Relaxed surfaces of CaTe (Fm-3m)

Miller indices refer to the conventional cell with roughly a = 6.3 Å. A slab's termination, or an adsorbate's site, needn't be the most stable one. Unless it was free, the lattice is the bulk crystal's, which may come from another functional.

A (100) slab (5 Ca and 5 Te atoms), relaxed in r2SCAN+rVV10:
10
Lattice="4.4887 0 0 0 4.4887 0 0 0 27.7159" pbc="T T F"
Te 2.244 2.244 7.432
Ca 0 0 7.618
Ca 2.244 2.244 10.648
Te 0 0 10.709
Ca 0 0 13.858
Te 2.244 2.244 13.858
Te 0 0 17.007
Ca 2.244 2.244 17.068
Ca 0 0 20.098
Te 2.244 2.244 20.284
